Relaxed structures from a DFT study of the aqueous cleavage of the Si-O bond of Si(OH)2F-OSi(OH)3 (a cluster model of SiO2) by water (helped by HF); 3 further explicit waters

They can include metastable forms and fragments. Learned potentials proposed many of the starting structures.

The reactants' complex (2 F, 14 H, 10 O and 2 Si atoms, singlet), relaxed in B3LYP-D4 in a continuum of water:
28
pbc="F F F"
O -1.459 2.202 -0.7
Si -2.215 1.097 0.207
O -2.441 -0.247 -0.723
O -3.702 1.589 0.65
O -1.319 0.727 1.515
Si -0.124 -0.121 2.208
O 1.311 0.349 1.609
O -0.361 -1.715 2.167
F -0.177 0.303 3.756
O 1.661 0.029 -2.086
F 0.452 -2.963 0.083
O -0.337 -1.589 -1.711
O 1.21 2.163 -0.46
O 2.653 -1.387 0.169
H -0.468 2.27 -0.641
H -3.07 -0.922 -0.42
H -3.8 2.315 1.284
H 1.882 -0.325 1.116
H -0.07 -2.247 1.368
H 1.936 0.225 -2.995
H 1.542 0.899 -1.629
H 1.984 -2.109 0.142
H -1.129 -1.078 -1.383
H 0.406 -0.923 -1.901
H 1.353 1.662 0.378
H 1.738 2.973 -0.395
H 0.002 -2.232 -0.907
H 2.543 -0.945 -0.699

The products' complex (2 F, 14 H, 10 O and 2 Si atoms, singlet), relaxed in B3LYP-D4 in a continuum of water:
28
pbc="F F F"
O -1.311 3.393 -1.719
Si -0.812 1.925 -1.206
O -2.101 0.999 -0.739
O -0.009 1.335 -2.488
O 0.169 1.957 0.094
Si 2.468 -0.747 -0.544
O 1.384 -0.909 -1.739
O 2.549 0.763 0.01
F 3.924 -1.08 -1.14
O -0.093 -1.35 2.244
F -0.52 -2.588 -1.507
O -1.77 -1.534 0.18
O 2.191 -1.776 0.7
O -0.605 1.336 2.503
H -1.856 3.939 -1.132
H -2.9 1.002 -1.289
H 0.514 0.512 -2.34
H 0.665 -1.61 -1.683
H 1.7 1.28 0.067
H 0.775 -1.533 1.818
H -1.191 -1.488 0.994
H -0.185 1.759 1.02
H -1.141 -2.086 -0.685
H -1.918 -0.597 -0.112
H 2.247 -2.734 0.557
H -0.171 -1.97 2.985
H -0.445 0.362 2.507
H -1.559 1.438 2.642

An intermediate (2 F, 14 H, 10 O and 2 Si atoms, singlet), relaxed in B3LYP-D4 in a continuum of water:
28
pbc="F F F"
O -1.301 -1.562 0.743
Si -1.09 -1.67 -0.884
O -2.389 -2.31 -1.643
O 0.085 -2.75 -1.201
O -0.8 -0.181 -1.449
Si 0.257 1.039 -1.74
O -0.072 2.137 -2.933
O 1.413 1.374 -0.58
F 1.313 0.122 -2.684
O 1.126 -1.64 2.119
F 2.383 -2.384 0.228
O 1.114 1.063 2.118
O -1.53 0.988 1.616
O -0.951 2.137 -0.681
H -1.526 -0.667 1.105
H -3.21 -1.797 -1.677
H 0.956 -2.65 -0.759
H 0.42 1.984 -3.753
H 1.292 1.281 1.17
H 0.207 -1.746 1.777
H 1.882 -2.047 1.084
H 2.286 1.006 -0.789
H 1.649 1.669 2.651
H 1.226 -0.656 2.211
H -0.644 1.092 2.045
H -2.19 1.357 2.224
H -1.233 1.755 0.206
H -0.672 3.055 -0.523

An intermediate (2 F, 14 H, 10 O and 2 Si atoms, singlet), relaxed in B3LYP-D4 in a continuum of water:
28
pbc="F F F"
O -3.073 0.134 -0.502
Si -1.473 0.444 -0.615
O -1.093 1.822 0.166
O -1.133 0.714 -2.203
O -0.575 -0.813 -0.07
Si -0.651 -1.758 1.468
O 0.771 -0.993 1.956
O -0.558 -3.157 0.563
F -0.701 -2.649 2.948
O 1.072 2.228 -2.809
F 1.359 -1.387 -1.378
O 2.479 0.968 -1.125
O 1.436 1.441 1.154
O -2.129 -1.041 1.805
H -3.273 -0.321 0.34
H -0.194 1.862 0.57
H -1.346 0.034 -2.861
H 1.092 -1.278 2.824
H -0.532 -3.961 1.103
H 0.209 1.767 -2.676
H 0.913 3.156 -2.572
H 1.247 0.539 1.544
H 1.943 1.543 -1.811
H 2.181 0.028 -1.276
H 0.514 -1.168 -0.824
H 1.914 1.952 1.825
H 2.129 1.211 -0.186
H -2.527 -1.315 2.643

An intermediate (2 F, 14 H, 10 O and 2 Si atoms, singlet), relaxed in B3LYP-D4 in a continuum of water:
28
pbc="F F F"
O -1.471 0.392 1.486
Si -0.353 -0.82 1.505
O -0.95 -2.259 1.966
O 0.897 -0.493 2.466
O 0.14 -0.873 -0.09
Si -0.736 -1.493 -1.662
O 0.655 -2.34 -1.966
O -1.897 -2.086 -0.631
F -1.533 -2.022 -3.06
O 1.786 1.99 2.52
F 1.415 2.693 -0.024
O -0.801 0.119 -2.126
O 2.304 0.283 -0.54
O -0.849 2.131 -0.477
H -1.937 0.637 2.3
H -1.519 -2.654 1.278
H 1.232 0.452 2.525
H 0.65 -2.82 -2.807
H -2.651 -2.516 -1.061
H 1.263 2.571 3.095
H 1.647 2.334 1.603
H 0.199 2.42 -0.27
H 2.074 1.243 -0.416
H -1.212 0.274 -2.991
H 1.073 -0.414 -0.302
H 2.579 0.188 -1.465
H -0.826 1.41 -1.188
H -1.181 1.655 0.33
